Relaxed point defects in Ca2Hg2N (R-3m)

Each is one defect in a periodic cell, named by the atoms that it adds and removes. Nearby atoms may have rearranged, and its site needn't be the most stable one. Unless it was free, the lattice is the bulk crystal's, which may come from another functional.

One N vacancy (Ca20Hg20N9), relaxed in r2SCAN+rVV10:
49
Lattice="8.8885 -3.0791 0 -3.5554 2.0527 -10.0081 3.5554 10.2636 10.0081" pbc="T T T"
Ca 1.799 1.02 -8.744
Hg 3.515 0.04 -6.183
Hg -1.851 3.052 -6.157
Hg 5.425 3.215 -6.178
Hg 1.752 3.023 -6.112
Hg -0.03 1.963 -3.852
Hg 3.712 2.121 -3.884
Hg 1.815 5.124 -3.851
Hg 5.228 -0.917 -3.833
Hg 7.117 2.037 -3.844
Hg 5.363 5.174 -3.832
Ca 1.934 1.105 -1.36
Ca 6.973 -1.973 -1.338
Ca 0.001 4.102 -1.282
Ca 3.577 4.12 -1.262
Ca 1.776 7.167 -1.276
Ca 5.348 7.187 -1.281
Ca -0.008 10.1 -1.331
Ca 5.348 1.047 -1.228
Ca 7.098 4.087 -1.231
N 3.53 -0.003 0.01
N 7.129 -0.024 0.005
N 1.766 3.049 -0.023
N 5.326 3.072 0.021
N 0 6.158 0
N 3.563 6.165 -0.021
N 7.123 6.189 0.023
N 5.358 9.24 -0.01
N 1.76 9.261 -0.005
Ca 1.791 5.151 1.231
Ca 3.541 8.19 1.228
Ca 8.896 -0.863 1.331
Ca 3.541 2.05 1.281
Ca 7.113 2.07 1.276
Ca 5.312 5.117 1.262
Ca 8.887 5.135 1.282
Ca 1.915 11.21 1.338
Ca 6.955 8.132 1.36
Hg 3.526 4.064 3.832
Hg 1.771 7.2 3.844
Hg 3.66 10.154 3.833
Hg 7.073 4.113 3.851
Hg 5.177 7.116 3.884
Hg 8.919 7.274 3.852
Hg 7.136 6.214 6.112
Hg 3.464 6.022 6.178
Hg 10.739 6.185 6.157
Hg 5.373 9.197 6.183
Ca 7.09 8.217 8.744
